Relaxed structures from a DFT study of cyclo[C(CHCH3)CHCHCHCH] adsorbed on Al/Ni-terminated NiAl(110)

They can include metastable forms and reference structures, such as a clean host or a free molecule. Learned potentials proposed many of the starting structures, and made any amorphous part.

A slab (Al32C7H8Ni32), relaxed in rev-vdW-DF2 with the first 32 atoms held:
79
Lattice="9.9787 0 0 -3.3262 9.408 0 0 0 22.5" pbc="T T F"
Ni 0 0 6
Al 2.495 0 6
Ni 4.989 0 6
Al 7.484 0 6
Al -0.832 2.352 6
Ni 1.663 2.352 6
Al 4.158 2.352 6
Ni 6.652 2.352 6
Ni -1.663 4.704 6
Al 0.832 4.704 6
Ni 3.326 4.704 6
Al 5.821 4.704 6
Al -2.495 7.056 6
Ni 0 7.056 6
Al 2.495 7.056 6
Ni 4.989 7.056 6
Al 0.832 1.176 8.037
Ni 3.326 1.176 8.037
Al 5.821 1.176 8.037
Ni 8.316 1.176 8.037
Ni 0 3.528 8.037
Al 2.495 3.528 8.037
Ni 4.989 3.528 8.037
Al 7.484 3.528 8.037
Al -0.832 5.88 8.037
Ni 1.663 5.88 8.037
Al 4.158 5.88 8.037
Ni 6.653 5.88 8.037
Ni -1.663 8.232 8.037
Al 0.832 8.232 8.037
Ni 3.326 8.232 8.037
Al 5.821 8.232 8.037
Ni 0 0.017 10.016
Al 2.481 0.012 10.028
Al 9.139 2.349 10.025
Al 4.147 2.358 10.032
Ni 6.661 2.358 10.005
Al 5.808 4.713 10.031
Ni 8.296 4.702 10.004
Al -2.5 7.07 10.019
Ni -0.003 7.062 10.028
Ni 1.679 9.401 10.047
Ni 1.662 2.372 10.07
Al 0.818 4.705 10.079
Al 2.499 7.061 10.105
Ni 4.963 7.064 10.086
Al 4.145 9.4 10.094
Ni 3.274 4.701 10.19
Ni 3.309 1.174 11.944
Ni -0.074 3.476 11.947
Ni 5.005 3.513 11.914
Ni 6.678 5.914 11.927
Ni 8.329 1.229 11.976
Ni 1.53 5.931 12.028
Ni -1.676 8.244 11.958
Al 5.819 1.236 12.105
Al -0.888 5.87 12.101
Al 0.77 8.288 12.076
Al 5.841 8.274 12.096
Al 0.821 1.168 12.166
Al 7.46 3.552 12.162
Al 4.239 5.859 12.163
Ni 3.28 8.288 12.164
Al 2.476 3.489 12.353
C 1.603 6.422 14.089
C 2.226 7.763 14.086
C 3.642 7.596 14.195
C 2.658 5.45 14.281
C 3.918 6.157 14.281
C 2.483 4.008 14.397
H 0.621 6.267 14.54
H 1.714 8.641 14.49
H 4.303 8.356 14.61
H 1.447 3.77 14.691
H 4.825 5.758 14.732
H 4.533 3.385 14.827
H 3.305 2.177 15.221
C 3.515 3.258 15.23
H 3.517 3.6 16.281

A slab (Al32C7H8Ni32), relaxed in rev-vdW-DF2 with the first 32 atoms held:
79
Lattice="9.9787 0 0 -3.3262 9.408 0 0 0 22.5" pbc="T T F"
Ni 0 0 6
Al 2.495 0 6
Ni 4.989 0 6
Al 7.484 0 6
Al -0.832 2.352 6
Ni 1.663 2.352 6
Al 4.158 2.352 6
Ni 6.652 2.352 6
Ni -1.663 4.704 6
Al 0.832 4.704 6
Ni 3.326 4.704 6
Al 5.821 4.704 6
Al -2.495 7.056 6
Ni 0 7.056 6
Al 2.495 7.056 6
Ni 4.989 7.056 6
Al 0.832 1.176 8.037
Ni 3.326 1.176 8.037
Al 5.821 1.176 8.037
Ni 8.316 1.176 8.037
Ni 0 3.528 8.037
Al 2.495 3.528 8.037
Ni 4.989 3.528 8.037
Al 7.484 3.528 8.037
Al -0.832 5.88 8.037
Ni 1.663 5.88 8.037
Al 4.158 5.88 8.037
Ni 6.653 5.88 8.037
Ni -1.663 8.232 8.037
Al 0.832 8.232 8.037
Ni 3.326 8.232 8.037
Al 5.821 8.232 8.037
Ni 0.008 0.006 10.024
Al 7.491 0.006 10.025
Ni 1.667 2.348 10.045
Al -0.83 2.351 10.037
Ni -1.668 4.725 10.037
Al 0.836 4.699 10.03
Ni -0.006 7.06 10.02
Al 2.495 7.05 10.048
Al -0.83 9.401 10.022
Ni 1.663 9.394 10.014
Al 4.16 2.348 10.074
Ni 6.63 2.362 10.051
Al 5.828 4.71 10.111
Ni 5.005 7.035 10.086
Al 7.481 7.051 10.08
Ni 3.348 4.684 10.169
Ni 3.294 1.104 11.948
Ni 3.357 8.266 11.944
Ni 8.323 1.172 11.972
Ni 0.012 3.526 11.961
Ni 1.635 5.851 11.951
Ni -1.62 8.274 11.965
Al 5.825 1.129 12.112
Ni 5.02 3.464 12.074
Al 7.548 3.498 12.07
Al -0.81 5.889 12.126
Al 5.845 8.265 12.109
Al 0.822 1.177 12.171
Al 2.474 3.492 12.218
Al 4.112 5.946 12.181
Ni 6.695 5.89 12.152
Al 0.859 8.214 12.157
C 4.866 3.647 14.189
C 6.492 5.675 14.211
C 5.159 5.073 14.268
H 5.602 2.918 14.537
C 3.449 3.492 14.493
H 7.246 4.92 14.489
C 3.907 5.75 14.466
H 2.972 2.539 14.722
C 2.884 4.759 14.659
H 3.796 6.805 14.71
H 5.977 7.734 14.784
H 1.844 4.972 14.897
H -2.284 7.343 14.924
C 6.684 6.93 15.052
H 6.528 6.706 16.125

A slab (Al32C7H8Ni32), relaxed in rev-vdW-DF2 with the first 32 atoms held:
79
Lattice="9.9787 0 0 -3.3262 9.408 0 0 0 22.5" pbc="T T F"
Ni 0 0 6
Al 2.495 0 6
Ni 4.989 0 6
Al 7.484 0 6
Al -0.832 2.352 6
Ni 1.663 2.352 6
Al 4.158 2.352 6
Ni 6.652 2.352 6
Ni -1.663 4.704 6
Al 0.832 4.704 6
Ni 3.326 4.704 6
Al 5.821 4.704 6
Al -2.495 7.056 6
Ni 0 7.056 6
Al 2.495 7.056 6
Ni 4.989 7.056 6
Al 0.832 1.176 8.037
Ni 3.326 1.176 8.037
Al 5.821 1.176 8.037
Ni 8.316 1.176 8.037
Ni 0 3.528 8.037
Al 2.495 3.528 8.037
Ni 4.989 3.528 8.037
Al 7.484 3.528 8.037
Al -0.832 5.88 8.037
Ni 1.663 5.88 8.037
Al 4.158 5.88 8.037
Ni 6.653 5.88 8.037
Ni -1.663 8.232 8.037
Al 0.832 8.232 8.037
Ni 3.326 8.232 8.037
Al 5.821 8.232 8.037
Al 2.482 0.006 10.031
Al 4.154 2.367 10.018
Ni 6.652 2.359 10.031
Ni -1.647 4.695 10.048
Ni 3.328 4.722 10.015
Al 5.808 4.717 10.029
Ni 0.008 7.059 10.004
Al 2.486 7.053 10.025
Al 7.473 7.06 10.033
Ni 1.645 9.406 10.005
Al 7.471 0.003 10.078
Al -0.827 2.354 10.106
Ni 1.639 2.36 10.083
Al 0.819 4.694 10.093
Ni 4.989 7.076 10.07
Ni 6.598 9.4 10.193
Ni 3.352 1.212 11.924
Ni 6.633 5.88 11.948
Ni -1.652 8.214 11.915
Ni 3.251 8.187 11.945
Ni 8.179 1.224 12.032
Ni 4.976 3.542 11.96
Ni 1.674 5.932 11.974
Al 5.763 1.169 12.103
Al 2.514 3.572 12.092
Al 7.42 3.586 12.082
Al -0.835 5.939 12.107
Al 0.912 1.155 12.153
Ni -0.051 3.579 12.163
Al 4.145 5.875 12.161
Al 0.803 8.255 12.157
Al 5.802 8.195 12.369
C 8.269 1.691 14.109
C 8.883 3.037 14.092
C 0.323 2.882 14.183
C 9.333 0.73 14.294
C 0.608 1.445 14.267
C 5.865 8.693 14.422
H 8.37 3.913 14.498
H 7.283 1.538 14.552
H 0.982 3.645 14.595
H 1.518 1.044 14.716
H 3.691 8.517 14.652
H 6.787 8.241 14.816
H 4.601 7.107 15.204
C 4.621 8.206 15.159
H 4.589 8.59 16.194

A slab (Al32C7H8Ni32), relaxed in rev-vdW-DF2 with the first 32 atoms held:
79
Lattice="9.9787 0 0 -3.3262 9.408 0 0 0 22.5" pbc="T T F"
Ni 0 0 6
Al 2.495 0 6
Ni 4.989 0 6
Al 7.484 0 6
Al -0.832 2.352 6
Ni 1.663 2.352 6
Al 4.158 2.352 6
Ni 6.652 2.352 6
Ni -1.663 4.704 6
Al 0.832 4.704 6
Ni 3.326 4.704 6
Al 5.821 4.704 6
Al -2.495 7.056 6
Ni 0 7.056 6
Al 2.495 7.056 6
Ni 4.989 7.056 6
Al 0.832 1.176 8.037
Ni 3.326 1.176 8.037
Al 5.821 1.176 8.037
Ni 8.316 1.176 8.037
Ni 0 3.528 8.037
Al 2.495 3.528 8.037
Ni 4.989 3.528 8.037
Al 7.484 3.528 8.037
Al -0.832 5.88 8.037
Ni 1.663 5.88 8.037
Al 4.158 5.88 8.037
Ni 6.653 5.88 8.037
Ni -1.663 8.232 8.037
Al 0.832 8.232 8.037
Ni 3.326 8.232 8.037
Al 5.821 8.232 8.037
Ni 0.016 0.013 10.006
Al -0.828 2.348 10.029
Ni 1.665 2.346 10.015
Al 4.168 2.342 10.032
Ni 6.661 2.355 10.014
Al 5.829 4.697 10.037
Ni 8.317 4.691 10.01
Al -2.488 7.053 10.025
Al -0.821 9.403 10.042
Al 0.846 4.709 10.091
Ni 3.315 4.705 10.065
Ni 0.033 7.036 10.085
Ni 4.977 7.069 10.054
Ni 1.684 9.364 10.109
Al 4.159 9.395 10.092
Al 2.494 7.039 10.165
Ni -1.652 8.219 11.949
Ni 3.35 1.179 11.959
Ni 8.375 1.221 11.968
Ni -0.037 3.468 11.958
Ni 4.989 3.521 11.972
Ni 6.661 5.874 11.957
Al 5.853 1.214 12.095
Al 2.506 3.462 12.115
Al -0.902 5.846 12.082
Al 4.231 5.856 12.061
Al 5.914 8.255 12.093
Al 0.866 1.16 12.17
Al 7.471 3.525 12.171
Al 0.775 8.248 12.166
Ni 3.457 8.247 12.194
Ni 1.571 5.714 12.291
C 3.302 7.18 14.056
C 1.979 6.534 14.215
C 1.766 5.129 14.314
C 3.119 8.594 14.279
H 4.202 6.663 14.412
H 2.691 4.558 14.485
C 1.03 7.601 14.491
C 1.723 8.813 14.574
H 3.909 9.274 14.593
H -0.022 7.458 14.732
H 4.606 0.366 14.833
H 0.374 3.533 14.801
H -0.339 5.148 14.898
C 0.583 4.577 15.077
H 0.798 4.61 16.161

A slab (Al32C7H8Ni32), relaxed in rev-vdW-DF2 with the first 32 atoms held:
79
Lattice="9.9787 0 0 -3.3262 9.408 0 0 0 22.5" pbc="T T F"
Ni 0 0 6
Al 2.495 0 6
Ni 4.989 0 6
Al 7.484 0 6
Al -0.832 2.352 6
Ni 1.663 2.352 6
Al 4.158 2.352 6
Ni 6.652 2.352 6
Ni -1.663 4.704 6
Al 0.832 4.704 6
Ni 3.326 4.704 6
Al 5.821 4.704 6
Al -2.495 7.056 6
Ni 0 7.056 6
Al 2.495 7.056 6
Ni 4.989 7.056 6
Al 0.832 1.176 8.037
Ni 3.326 1.176 8.037
Al 5.821 1.176 8.037
Ni 8.316 1.176 8.037
Ni 0 3.528 8.037
Al 2.495 3.528 8.037
Ni 4.989 3.528 8.037
Al 7.484 3.528 8.037
Al -0.832 5.88 8.037
Ni 1.663 5.88 8.037
Al 4.158 5.88 8.037
Ni 6.653 5.88 8.037
Ni -1.663 8.232 8.037
Al 0.832 8.232 8.037
Ni 3.326 8.232 8.037
Al 5.821 8.232 8.037
Ni 4.981 0.022 10.039
Al 9.146 2.346 10.049
Ni 6.644 2.358 10.019
Al 0.839 4.714 10.024
Ni 3.337 4.711 10.025
Al 5.823 4.697 10.025
Ni 8.317 4.69 10.015
Ni 4.994 7.049 10.041
Ni -0.023 7.068 10.05
Al 2.494 7.055 10.037
Al 4.16 9.403 10.028
Al 2.498 0.007 10.112
Ni 1.68 2.336 10.086
Al 4.153 2.348 10.079
Al -2.492 7.053 10.078
Ni -3.31 9.385 10.166
Ni 0.032 3.567 11.94
Ni 8.283 1.143 11.95
Ni 5.028 3.57 11.969
Ni 6.621 5.812 11.953
Ni 1.668 5.881 11.974
Ni 3.335 8.231 11.957
Al 5.841 1.189 12.118
Al 2.519 3.567 12.111
Al -0.83 5.837 12.116
Ni -1.637 8.175 12.083
Al 0.886 8.206 12.073
Al 0.783 1.24 12.163
Ni 3.371 1.181 12.161
Al 7.509 3.51 12.154
Al 4.146 5.884 12.174
Al 5.797 8.193 12.217
C 3.113 1.075 14.216
C -1.791 8.395 14.213
C 1.802 0.418 14.268
C 0.537 1.075 14.446
H -1.053 7.666 14.549
C 6.771 8.221 14.505
C 9.507 0.073 14.643
H 3.021 2.117 14.557
H 0.421 2.134 14.674
H 6.308 7.263 14.743
H 1.074 8.753 14.703
H 8.462 0.272 14.874
C 4.201 0.38 15.029
H 5.157 0.922 14.958
H 3.914 0.336 16.097
